Relaxed structures from a DFT study of interstitial H in amorphous In-Ga-Zn oxide (In:Ga:Zn = 2:1:1)

They can include metastable forms and reference structures, such as a clean host or a free molecule. Learned potentials proposed many of the starting structures, and made any amorphous part.

A periodic cell (Ga18HIn36O99Zn18, charge +1), relaxed in HSE06:
172
Lattice="13.0742 0 0 0 13.0742 0 0 0 13.0742" pbc="T T T"
Zn 1.513 5.02 0.076
O 0.95 3.088 0.206
O 8.416 6.067 0.187
In 3.403 9.332 0.15
Zn 7.609 4.361 0.548
O 9.333 9.84 0.476
O 3.001 0.438 0.568
O 10.989 1.746 0.639
In 6.145 1.755 0.56
O 8.124 2.411 0.695
O 0.17 6.429 0.665
O 5.806 7.446 0.731
Zn 2.792 2.47 0.818
Ga 10.667 8.681 0.822
O 2.949 7.442 0.866
Zn 1.71 12.141 1.035
O 12.849 12.335 0.956
O 2.9 4.51 1.346
In 4.418 5.956 1.273
O 12.254 9.338 1.515
O 6.862 10.993 1.507
O 10.177 12.446 1.584
In 12.512 2.871 1.654
O 6.078 4.548 1.734
O 11.264 4.522 1.859
Ga 11.844 6.227 1.881
O 4.083 10.212 1.905
Zn 8.756 11.068 1.939
In 9.335 1.243 2.032
Zn 8.512 6.886 1.967
Zn 1.402 7.398 1.953
In 5.875 9.132 2.038
O 10.422 7.37 2.112
O 5.439 1.3 2.376
In 3.687 0.269 2.83
O 2.479 1.986 2.757
In 11.887 12.433 2.807
O 7.559 8.321 2.858
O 2.235 11.902 2.9
O 1.595 8.863 3.146
O 12.609 1.339 3.174
O 0.684 3.86 3.311
Zn 9.989 4.364 3.327
O 8.363 5.406 3.336
O 8.077 0.23 3.377
In 2.845 4.004 3.363
O 12.935 6.698 3.364
Ga 6.221 4.797 3.544
O 4.286 5.49 3.535
Ga 3.202 9.687 3.467
O 9.837 2.486 3.557
In 12.659 8.999 3.617
O 9.26 10.56 3.741
O 4.664 8.552 3.824
O 12.891 11.136 4.019
In 6.515 1.299 4.196
Ga 1.131 1.948 4.228
Ga 8.143 9.243 4.299
Ga 12.989 5.114 4.45
O 4.739 0.179 4.709
O 6.396 3.318 4.667
Ga 1.525 11.787 4.728
O 11.228 4.764 4.845
O 6.395 6.083 4.925
O 10.792 12.775 4.887
In 11.091 1.756 4.969
Ga 8.211 6.234 5
O 1.873 0.478 5.106
O 3.013 10.657 5.058
In 8.743 12.101 5.061
O 2.701 2.962 5.18
In 4.488 6.986 5.175
O 8.875 7.893 5.293
O 7.038 10.294 5.44
O 11.759 9.093 5.469
O 12.92 2.432 5.553
Zn 5.651 11.825 5.627
O 1.049 5.245 5.875
O 7.164 0.138 5.972
Zn 3.553 1.252 5.95
O 2.679 7.87 5.968
In 11.74 11.161 5.991
O 8.464 5.061 6.388
Zn 2.803 4.368 6.475
O 0.613 11.514 6.456
O 9.703 10.78 6.647
In 6.292 4.063 6.661
In 10.445 4.514 6.722
O 4.435 5.344 6.655
Zn 1.308 6.937 6.736
O 10.167 2.356 6.758
In 10.187 8.588 6.798
In 3.385 9.605 6.821
O 4.939 2.323 7.095
O 5.091 8.143 7.126
O 5.074 11.04 7.303
In 0.247 2.893 7.433
In 6.638 9.495 7.362
O 10.52 6.545 7.451
Zn 6.466 1.04 7.582
O 3.139 0.325 7.909
O 7.582 2.674 8.027
O 8.342 8.268 8.018
In 1.248 12.48 8.121
Ga 9.234 1.819 8.249
O 2.098 3.578 8.18
O 11.884 4.202 8.2
Zn 8.508 6.212 8.188
O 6.684 5.352 8.375
In 4.969 6.477 8.445
O 0.518 6.685 8.409
Zn 9.483 11.577 8.436
O 11.508 8.794 8.498
O 2.731 10.613 8.465
O 0.198 1.207 8.569
O 11.359 11.972 8.605
O 8.516 0.15 8.714
Ga 11.822 6.986 8.681
Ga 4.211 12.006 8.726
In 3.741 2.201 8.892
O 5.554 0.271 9.178
O 3.173 6.143 9.337
O 6.65 9.814 9.44
In 1.359 5.13 9.487
O 9.197 4.913 9.579
O 10.438 2.208 9.662
H 0.179 2.806 9.738
In 11.766 0.472 9.847
In 7.28 3.826 9.822
Ga 8.267 8.957 9.783
O 5.073 3.484 9.879
Ga 11.031 4.105 9.911
In 11.952 10.288 9.888
O 0.571 11.613 9.858
O 9.566 10.248 9.985
O 11.637 6.098 10.305
In 7.204 0.175 10.45
O 0.139 3.554 10.356
O 5.341 7.305 10.448
O 3.753 11.716 10.545
Zn 5.208 9.308 10.635
In 2.022 10.342 10.568
O 2.724 1.723 10.683
O 8.286 7.524 10.9
O 7.75 2.089 10.996
Ga 3.396 6.83 11.04
O 0.25 9.075 11.024
O 3.231 8.691 11.149
O 1.542 6.019 11.416
O 12.713 0.868 11.59
Zn 1.039 2.129 11.584
Ga 4.901 4.007 11.608
In 9.761 6.119 11.578
O 7.627 11.595 11.6
O 10.086 0.166 11.695
In 3.788 0.326 11.749
O 10.483 4.093 11.728
In 12.896 7.214 11.744
O 6.698 4.642 11.766
In 9.575 11.123 11.943
O 11.629 11.135 11.885
In 9.627 2.222 11.966
In 6.661 6.799 12.032
O 4.134 5.556 12.185
O 5.782 0.075 12.427
O 10.976 7.626 12.418
O 5.279 9.974 12.437
O 4.522 2.621 12.738
O 1.842 10.655 12.786
Ga 11.634 0.062 12.859
Ga 6.326 11.381 12.893
Zn 12.978 10.366 13.057

A periodic cell (Ga18HIn36O99Zn18, charge +1), relaxed in r2SCAN:
172
Lattice="13.0742 0 0 0 13.0742 0 0 0 13.0742" pbc="T T T"
Zn 1.494 4.997 0.109
O 0.892 3.071 0.154
O 8.37 6.143 0.181
In 3.493 9.221 0.18
In 6.271 1.783 0.537
Zn 7.633 4.415 0.541
O 9.339 9.845 0.472
O 3.005 0.459 0.641
O 11.063 1.719 0.633
O 5.614 7.639 0.613
O 8.219 2.495 0.74
O 0.158 6.39 0.683
Ga 10.654 8.671 0.839
Zn 2.641 2.44 0.88
O 2.893 7.376 0.987
Zn 1.759 12.066 1.04
O 12.908 12.353 0.981
O 2.904 4.417 1.337
In 4.394 5.953 1.289
O 6.836 10.951 1.416
O 12.238 9.365 1.511
O 10.19 12.429 1.557
In 12.536 2.865 1.706
O 6.089 4.631 1.713
O 11.222 4.496 1.856
Ga 11.818 6.2 1.874
O 4.097 10.239 1.896
Zn 8.726 11.099 1.902
Zn 8.552 6.859 1.971
In 9.4 1.24 2.051
Zn 1.381 7.343 2.076
In 5.884 9.141 2.12
O 10.432 7.384 2.166
O 5.482 1.364 2.344
In 3.731 0.283 2.764
O 2.402 1.928 2.841
O 7.594 8.297 2.83
In 11.897 12.416 2.811
O 2.268 11.894 2.945
O 1.591 8.887 3.203
O 8.074 0.183 3.325
O 12.609 1.333 3.285
O 0.658 3.866 3.322
Zn 9.976 4.335 3.34
O 8.366 5.389 3.334
O 12.929 6.707 3.348
In 2.814 3.98 3.392
Ga 6.204 4.808 3.538
O 4.257 5.476 3.531
Ga 3.203 9.715 3.473
O 9.844 2.459 3.623
In 12.625 8.998 3.605
O 9.329 10.567 3.68
O 4.651 8.549 3.819
O 12.903 11.134 4.041
In 6.551 1.32 4.177
Ga 8.22 9.246 4.242
Ga 1.13 1.922 4.389
Ga 12.989 5.133 4.467
O 4.728 0.212 4.661
O 6.371 3.331 4.664
Ga 1.563 11.719 4.745
O 11.22 4.807 4.831
O 6.376 6.125 4.87
O 10.82 12.76 4.94
In 11.172 1.755 5.023
Ga 8.187 6.242 4.991
In 8.76 12.094 5.049
O 3.123 10.675 5.101
O 2.722 2.902 5.211
In 4.465 6.978 5.177
O 1.751 0.401 5.346
O 8.851 7.899 5.297
O 7.073 10.338 5.324
O 11.713 9.066 5.451
Zn 5.647 11.824 5.487
O 12.957 2.535 5.713
O 1.204 5.378 5.724
O 7.171 0.158 5.95
Zn 3.568 1.205 5.961
In 11.761 11.115 6.014
O 2.724 7.927 6.056
O 8.392 5.048 6.374
Zn 2.764 4.364 6.462
O 0.724 11.175 6.463
O 4.43 5.317 6.642
In 6.293 4.043 6.68
In 10.373 4.513 6.683
O 9.667 10.761 6.652
O 10.14 2.351 6.754
Zn 1.338 6.979 6.767
In 10.17 8.576 6.812
In 3.532 9.614 6.897
O 4.947 2.245 7.112
O 5.208 8.142 7.063
O 5.139 11.11 7.184
In 6.731 9.551 7.288
O 10.448 6.545 7.44
Zn 6.482 0.983 7.597
In 0.136 2.908 7.728
O 3.154 0.197 7.92
In 1.17 12.55 7.875
O 8.346 8.28 8.039
O 7.563 2.652 8.06
O 2.114 3.558 8.143
O 11.774 4.326 8.16
Zn 8.485 6.237 8.233
Ga 9.237 1.842 8.257
O 6.672 5.348 8.383
In 4.969 6.5 8.411
O 0.519 6.648 8.396
Zn 9.497 11.566 8.431
O 0.073 1.056 8.483
O 11.544 8.752 8.465
Ga 11.809 6.921 8.638
O 11.397 11.936 8.567
O 8.554 0.153 8.727
Ga 4.316 11.972 8.718
In 3.712 2.238 8.864
O 3.552 10.194 8.976
O 5.591 0.174 9.23
O 3.185 6.078 9.329
O 6.689 9.942 9.365
In 1.358 5.09 9.515
O 0.78 11.33 9.526
O 10.434 2.252 9.668
O 9.134 5 9.671
Ga 8.25 9.03 9.79
In 12.001 10.258 9.83
In 11.671 0.478 9.855
O 5.113 3.435 9.895
In 7.304 3.845 9.852
Ga 11.243 4.106 9.995
O 9.621 10.263 9.982
O 0.045 3.594 10.165
O 11.629 6.126 10.308
Zn 5.057 9.359 10.344
H 2.436 12.67 10.279
O 5.304 7.374 10.382
In 7.277 0.167 10.484
O 3.243 12.206 10.566
O 2.683 1.907 10.667
In 2.029 10.202 10.662
O 8.248 7.624 10.932
Ga 3.375 6.762 11.034
O 7.739 2.098 11.083
O 0.19 9.071 11.115
O 3.11 8.544 11.287
Zn 0.867 2.313 11.369
O 12.843 0.765 11.509
O 1.554 5.977 11.451
In 9.711 6.136 11.527
O 10.142 0.199 11.648
Ga 4.92 4.011 11.606
O 7.678 11.568 11.616
O 10.533 4.122 11.763
O 6.701 4.678 11.783
In 12.881 7.166 11.773
O 11.717 11.203 11.847
In 3.872 0.69 11.859
In 9.666 2.263 11.99
In 6.605 6.872 12.007
In 9.646 11.131 11.953
O 5.026 10.242 12.103
O 4.183 5.566 12.2
O 5.827 0.105 12.397
O 10.952 7.588 12.457
O 4.571 2.612 12.748
Ga 11.744 0.059 12.821
O 1.868 10.579 12.832
Ga 6.276 11.346 12.805
Zn 12.997 10.303 13.033

A periodic cell (Ga18HIn36O99Zn18, charge +1), relaxed in HSE06:
172
Lattice="13.0742 0 0 0 13.0742 0 0 0 13.0742" pbc="T T T"
Zn 1.495 5.001 0.096
O 0.891 3.077 0.166
O 8.372 6.12 0.175
In 3.487 9.234 0.175
O 9.385 9.871 0.448
Zn 7.603 4.406 0.543
O 3.005 0.464 0.65
In 6.247 1.748 0.566
O 11.058 1.729 0.639
O 5.651 7.593 0.628
O 8.188 2.466 0.729
O 0.163 6.404 0.67
Ga 10.665 8.662 0.81
Zn 2.644 2.452 0.889
O 2.924 7.391 0.986
Zn 1.763 12.069 1.038
O 12.9 12.346 0.97
In 4.395 5.944 1.282
O 2.894 4.438 1.353
O 6.846 10.921 1.401
O 12.257 9.327 1.488
O 10.185 12.452 1.594
In 12.531 2.873 1.706
O 6.081 4.632 1.737
O 11.247 4.507 1.861
Ga 11.825 6.213 1.858
O 4.1 10.197 1.903
Zn 8.743 11.078 1.891
Zn 8.547 6.855 1.972
Zn 1.382 7.364 2.039
In 9.392 1.254 2.054
O 10.43 7.382 2.132
In 5.883 9.118 2.111
O 5.468 1.35 2.366
In 3.709 0.301 2.794
O 2.415 1.952 2.839
O 7.596 8.312 2.835
In 11.907 12.455 2.798
O 2.286 11.888 2.938
O 1.594 8.875 3.206
O 8.071 0.236 3.347
O 12.622 1.345 3.272
O 0.657 3.862 3.334
Zn 9.998 4.35 3.348
O 8.385 5.398 3.347
O 12.922 6.712 3.335
In 2.802 3.997 3.396
O 4.25 5.474 3.545
Ga 3.207 9.696 3.487
O 9.892 2.468 3.598
Ga 6.177 4.807 3.557
In 12.636 8.999 3.58
O 9.289 10.583 3.694
O 4.663 8.551 3.842
O 12.898 11.139 3.997
In 6.533 1.325 4.191
Ga 8.205 9.249 4.261
Ga 1.131 1.938 4.382
Ga 12.991 5.149 4.453
O 4.735 0.206 4.672
O 6.369 3.333 4.684
Ga 1.557 11.73 4.732
O 11.237 4.801 4.848
O 6.378 6.131 4.864
O 10.813 12.78 4.917
In 11.17 1.765 5.025
Ga 8.187 6.245 4.994
In 8.762 12.118 5.036
O 3.072 10.644 5.115
O 2.718 2.917 5.202
In 4.473 6.977 5.185
O 1.788 0.413 5.286
O 8.854 7.902 5.3
O 11.708 9.067 5.412
O 7.08 10.325 5.366
Zn 5.674 11.829 5.513
O 12.957 2.494 5.727
O 1.209 5.391 5.704
In 11.744 11.113 5.931
O 7.176 0.156 5.95
Zn 3.561 1.211 5.958
O 2.75 7.917 6.087
O 8.401 5.068 6.387
O 0.659 11.265 6.436
Zn 2.761 4.365 6.463
O 4.434 5.316 6.642
O 9.709 10.78 6.641
O 10.125 2.367 6.742
In 6.281 4.038 6.693
In 10.379 4.524 6.687
Zn 1.327 6.982 6.748
In 10.183 8.579 6.803
In 3.547 9.605 6.903
O 4.929 2.242 7.13
O 5.212 8.128 7.085
O 5.125 11.094 7.186
In 6.723 9.532 7.303
O 10.467 6.552 7.434
Zn 6.482 0.989 7.603
In 0.136 2.897 7.727
O 3.13 0.185 7.941
In 1.147 12.543 7.907
O 8.357 8.282 8.032
O 7.559 2.66 8.058
O 2.101 3.56 8.146
O 11.77 4.299 8.161
Zn 8.475 6.233 8.223
Ga 9.236 1.854 8.253
O 6.649 5.334 8.378
In 4.958 6.488 8.416
O 0.51 6.645 8.382
Zn 9.522 11.578 8.428
O 0.081 1.063 8.508
O 11.54 8.76 8.466
Ga 11.808 6.934 8.642
O 8.56 0.164 8.722
Ga 4.306 11.966 8.718
O 11.4 11.957 8.65
In 3.696 2.24 8.871
O 3.551 10.188 8.973
O 5.605 0.144 9.22
O 3.183 6.073 9.334
O 6.687 9.909 9.365
In 1.351 5.106 9.505
O 0.8 11.281 9.506
O 10.437 2.256 9.658
O 9.096 5.021 9.682
Ga 8.255 9.017 9.785
In 12.008 10.261 9.83
In 11.667 0.508 9.874
O 5.108 3.411 9.907
In 7.292 3.848 9.851
Ga 11.267 4.099 10.001
O 9.606 10.259 9.978
O 0.06 3.612 10.173
O 11.626 6.121 10.299
H 2.462 12.66 10.28
O 5.299 7.344 10.398
Zn 5.057 9.336 10.352
In 7.278 0.179 10.469
O 3.259 12.195 10.576
O 2.696 1.888 10.675
In 2.03 10.18 10.661
O 8.246 7.629 10.945
O 7.76 2.099 11.048
Ga 3.377 6.753 11.038
O 0.187 9.062 11.11
O 3.117 8.539 11.288
Zn 0.876 2.318 11.373
O 1.54 5.988 11.435
O 12.84 0.779 11.516
In 9.702 6.124 11.519
Ga 4.914 3.996 11.612
O 7.689 11.608 11.62
O 10.148 0.213 11.67
O 10.517 4.111 11.743
O 6.681 4.678 11.782
In 12.874 7.164 11.76
O 11.712 11.206 11.83
In 3.865 0.677 11.875
In 9.65 11.143 11.922
In 9.654 2.263 11.99
In 6.618 6.863 12.008
O 5.05 10.212 12.119
O 4.142 5.532 12.201
O 5.815 0.097 12.408
O 10.95 7.563 12.441
Ga 11.743 0.079 12.823
O 4.58 2.6 12.759
O 1.871 10.578 12.821
Ga 6.288 11.34 12.798
Zn 12.991 10.319 13.025

A periodic cell (Ga18HIn36O99Zn18, charge +1), relaxed in r2SCAN:
172
Lattice="13.0742 0 0 0 13.0742 0 0 0 13.0742" pbc="T T T"
Zn 1.498 5.077 0.151
O 8.511 6.022 0.155
In 3.448 9.334 0.176
O 0.736 3.197 0.323
O 11.092 1.717 0.543
In 6.139 1.849 0.546
Zn 7.665 4.363 0.548
O 9.335 9.828 0.47
O 3.011 0.442 0.567
Zn 2.586 2.409 0.724
O 8.195 2.411 0.659
O 0.21 6.52 0.67
O 5.915 7.356 0.783
Ga 10.695 8.7 0.841
O 3.003 7.43 0.903
O 12.925 12.38 0.966
Zn 1.761 12.119 1.074
O 2.922 4.424 1.267
In 4.446 5.91 1.261
O 12.25 9.424 1.544
O 10.235 12.445 1.514
O 6.905 11.056 1.568
O 6.095 4.411 1.692
O 11.239 4.605 1.742
In 12.399 2.86 1.922
Ga 11.88 6.277 1.879
Zn 8.542 6.898 1.916
O 4.14 10.277 1.894
Zn 8.802 11.07 1.924
In 9.405 1.262 2.002
Zn 1.466 7.419 2.004
In 5.921 9.132 1.998
O 10.446 7.41 2.147
O 5.5 1.291 2.365
O 2.414 1.957 2.746
In 3.714 0.299 2.782
O 7.631 8.349 2.809
In 11.929 12.373 2.825
O 2.269 11.903 2.936
O 1.639 8.939 3.126
O 12.724 1.236 3.319
O 10.341 2.534 3.326
O 0.661 3.885 3.349
In 2.831 3.966 3.315
Zn 10.013 4.429 3.255
O 8.364 5.395 3.282
O 13.002 6.748 3.344
O 8.227 0.38 3.462
Ga 6.217 4.762 3.504
O 4.289 5.452 3.476
Ga 3.262 9.733 3.457
In 12.692 9.002 3.651
O 9.302 10.6 3.727
O 4.685 8.533 3.763
O 12.936 11.119 4.064
In 6.524 1.293 4.212
Ga 8.17 9.277 4.267
Ga 1.184 1.942 4.385
Ga 13.035 5.177 4.487
O 4.738 0.178 4.684
O 6.428 3.32 4.656
O 11.227 4.944 4.754
O 6.379 6.107 4.825
Ga 1.576 11.757 4.761
Ga 8.185 6.257 4.945
In 11.248 1.698 5.016
O 10.846 12.732 4.95
In 4.479 6.981 5.142
O 3.153 10.702 5.061
In 8.774 12.112 5.1
O 2.774 2.926 5.155
O 1.855 0.438 5.255
O 8.847 7.907 5.282
O 7.03 10.312 5.387
O 11.752 9.081 5.491
Zn 5.601 11.784 5.575
O 12.986 2.575 5.7
O 1.224 5.362 5.769
O 2.694 7.908 5.939
O 7.147 0.111 5.974
Zn 3.587 1.207 5.981
In 11.785 11.137 6.104
O 8.403 5.066 6.335
Zn 2.812 4.337 6.459
O 0.73 11.29 6.479
O 10.028 2.333 6.592
In 10.381 4.497 6.561
O 4.464 5.337 6.642
O 9.65 10.738 6.649
In 6.304 4.057 6.659
Zn 1.392 6.962 6.804
In 10.169 8.573 6.796
In 3.422 9.612 6.83
O 4.965 2.308 7.086
O 5.133 8.146 7.096
In 6.683 9.517 7.348
O 5.116 11.033 7.306
O 10.439 6.531 7.46
Zn 6.46 1.023 7.559
In 0.208 2.861 7.742
O 3.221 0.246 7.858
O 7.584 2.669 8.025
O 11.768 4.272 8.02
O 8.339 8.274 8.042
In 1.335 12.407 8.079
Ga 9.23 1.796 8.163
O 2.164 3.559 8.164
Zn 8.543 6.204 8.226
O 0.047 0.949 8.316
O 6.742 5.37 8.395
In 5.004 6.492 8.432
O 0.529 6.62 8.408
Zn 9.465 11.52 8.43
O 11.552 8.759 8.471
O 2.765 10.591 8.508
O 11.377 11.833 8.507
Ga 11.828 6.935 8.622
O 8.557 0.12 8.703
Ga 4.281 11.978 8.751
In 3.755 2.156 8.898
O 5.593 0.272 9.173
O 3.183 6.198 9.321
O 10.464 2.191 9.531
In 1.425 5.077 9.53
O 6.693 9.901 9.455
In 11.729 0.415 9.741
O 9.229 4.903 9.728
O 5.074 3.528 9.845
In 7.282 3.817 9.825
Ga 11.129 4.1 9.787
Ga 8.268 8.969 9.804
In 11.998 10.251 9.867
O 0.587 11.669 9.902
O 9.62 10.226 10.002
O 13.069 3.636 10.07
O 11.628 6.138 10.295
In 7.222 0.143 10.441
O 5.37 7.378 10.415
O 2.681 1.499 10.533
In 2.07 10.377 10.591
O 3.925 11.601 10.588
Zn 5.229 9.414 10.651
O 8.305 7.536 10.912
O 7.766 2.07 10.988
Ga 3.436 6.864 11.029
O 0.287 9.112 11.061
O 3.264 8.714 11.193
H 0.706 0.838 11.305
O 10.267 0.186 11.532
O 12.836 0.989 11.516
O 1.595 6.019 11.454
In 9.819 6.127 11.542
Ga 4.897 4.008 11.589
In 3.829 0.355 11.723
O 10.824 3.908 11.693
In 12.93 7.219 11.718
O 7.705 11.639 11.673
O 6.719 4.609 11.782
In 9.632 2.2 11.912
Zn 12.744 3.031 11.852
In 9.639 11.104 11.942
O 11.706 11.183 11.927
In 6.661 6.786 12.003
O 4.228 5.61 12.162
O 5.816 0.093 12.444
O 11.01 7.656 12.423
O 5.408 9.913 12.52
O 4.472 2.589 12.658
O 1.884 10.67 12.804
Ga 6.363 11.417 12.944
Ga 11.684 13.073 12.861
Zn 13.042 10.32 13.066

A periodic cell (Ga18HIn36O99Zn18, charge +1), relaxed in HSE06:
172
Lattice="13.0742 0 0 0 13.0742 0 0 0 13.0742" pbc="T T T"
Zn 1.509 5.082 0.138
O 8.503 6.012 0.155
In 3.462 9.321 0.156
O 0.739 3.207 0.32
O 9.377 9.855 0.453
O 3.015 0.445 0.557
O 11.09 1.73 0.561
In 6.132 1.783 0.552
Zn 7.631 4.354 0.55
Zn 2.605 2.418 0.723
O 8.169 2.389 0.663
O 0.207 6.52 0.66
O 5.891 7.375 0.759
Ga 10.706 8.697 0.822
O 3.009 7.431 0.89
O 12.93 12.38 0.959
Zn 1.779 12.112 1.058
O 2.914 4.451 1.289
In 4.444 5.915 1.259
O 12.274 9.39 1.517
O 6.911 11.022 1.528
O 10.248 12.469 1.537
O 6.094 4.474 1.722
O 11.261 4.603 1.769
In 12.417 2.873 1.914
Ga 11.883 6.282 1.868
Zn 8.552 6.884 1.931
O 4.145 10.222 1.889
Zn 8.81 11.068 1.912
In 9.406 1.274 2.011
Zn 1.461 7.432 1.974
In 5.924 9.117 2.01
O 10.45 7.412 2.125
O 5.49 1.282 2.376
O 2.428 1.979 2.736
In 3.696 0.32 2.817
O 7.63 8.35 2.818
In 11.954 12.417 2.812
O 2.297 11.894 2.919
O 1.642 8.916 3.138
O 12.726 1.265 3.307
O 10.318 2.529 3.345
In 2.829 3.976 3.318
Zn 10.032 4.43 3.279
O 8.389 5.404 3.308
O 12.991 6.747 3.336
O 0.667 3.875 3.372
O 8.213 0.396 3.452
Ga 6.193 4.774 3.531
O 4.278 5.457 3.496
Ga 3.264 9.712 3.457
In 12.7 9.004 3.62
O 9.265 10.613 3.73
O 4.694 8.532 3.789
O 12.938 11.125 4.025
In 6.522 1.301 4.21
Ga 8.163 9.275 4.281
Ga 1.187 1.962 4.384
Ga 13.041 5.191 4.478
O 4.759 0.177 4.694
O 6.421 3.322 4.672
Ga 1.579 11.76 4.741
O 11.25 4.916 4.778
O 6.383 6.116 4.836
O 10.85 12.754 4.917
In 11.245 1.717 5.015
Ga 8.188 6.262 4.957
O 2.774 2.935 5.148
O 3.113 10.674 5.059
In 8.789 12.135 5.08
O 1.897 0.441 5.181
In 4.481 6.978 5.155
O 8.86 7.911 5.285
O 11.752 9.083 5.449
O 7.041 10.292 5.423
Zn 5.643 11.792 5.597
O 12.994 2.516 5.729
O 1.224 5.373 5.759
O 7.169 0.116 5.963
Zn 3.587 1.205 5.984
O 2.717 7.899 5.97
In 11.783 11.133 6.016
O 8.417 5.08 6.35
Zn 2.801 4.333 6.463
O 0.684 11.375 6.457
O 10.034 2.345 6.593
In 10.388 4.508 6.574
O 4.467 5.328 6.645
O 9.708 10.764 6.632
In 6.293 4.05 6.672
Zn 1.38 6.963 6.797
In 10.188 8.581 6.788
In 3.433 9.611 6.825
O 4.957 2.307 7.103
O 5.132 8.131 7.121
O 5.108 11.022 7.304
In 6.67 9.493 7.356
O 10.458 6.545 7.456
Zn 6.465 1.026 7.56
In 0.196 2.847 7.759
O 3.195 0.25 7.868
O 7.582 2.674 8.025
O 11.762 4.255 8.027
O 8.353 8.278 8.03
In 1.314 12.4 8.099
Ga 9.228 1.806 8.157
O 2.142 3.56 8.168
Zn 8.54 6.202 8.214
O 0.07 0.96 8.392
O 6.729 5.357 8.391
In 4.994 6.471 8.435
O 0.522 6.625 8.409
Zn 9.487 11.529 8.425
O 11.559 8.776 8.468
O 2.757 10.58 8.486
Ga 11.826 6.955 8.632
O 11.372 11.865 8.597
O 8.561 0.129 8.693
Ga 4.262 11.98 8.739
In 3.749 2.167 8.901
O 5.607 0.24 9.156
O 3.186 6.164 9.328
O 6.69 9.863 9.446
O 10.455 2.199 9.525
In 1.407 5.084 9.523
O 9.219 4.911 9.732
In 11.701 0.451 9.767
In 7.278 3.817 9.825
Ga 11.121 4.106 9.793
Ga 8.273 8.955 9.793
O 5.089 3.505 9.861
In 12.01 10.263 9.87
O 0.616 11.628 9.902
O 9.608 10.217 9.998
O 13.057 3.659 10.082
O 11.611 6.147 10.294
In 7.227 0.155 10.421
O 5.367 7.335 10.426
O 2.729 1.542 10.556
Zn 5.235 9.357 10.637
In 2.082 10.353 10.583
O 3.882 11.623 10.566
O 8.297 7.536 10.918
O 7.777 2.071 10.975
Ga 3.431 6.839 11.03
O 0.266 9.108 11.08
O 3.261 8.691 11.175
H 0.679 0.82 11.322
O 1.576 6.024 11.439
O 12.818 0.987 11.53
In 9.802 6.127 11.54
O 10.252 0.207 11.563
Ga 4.903 3.995 11.598
In 3.816 0.335 11.72
O 10.803 3.898 11.692
In 12.918 7.214 11.715
O 7.713 11.667 11.658
O 6.715 4.616 11.778
In 9.617 2.204 11.931
Zn 12.735 3.028 11.855
In 9.636 11.111 11.913
O 11.693 11.203 11.92
In 6.669 6.778 12.009
O 4.198 5.58 12.168
O 5.801 0.074 12.431
O 11.005 7.627 12.426
O 5.386 9.926 12.478
O 4.502 2.604 12.701
O 1.9 10.65 12.797
Ga 11.665 0.001 12.881
Ga 6.366 11.399 12.914
Zn 13.046 10.324 13.036
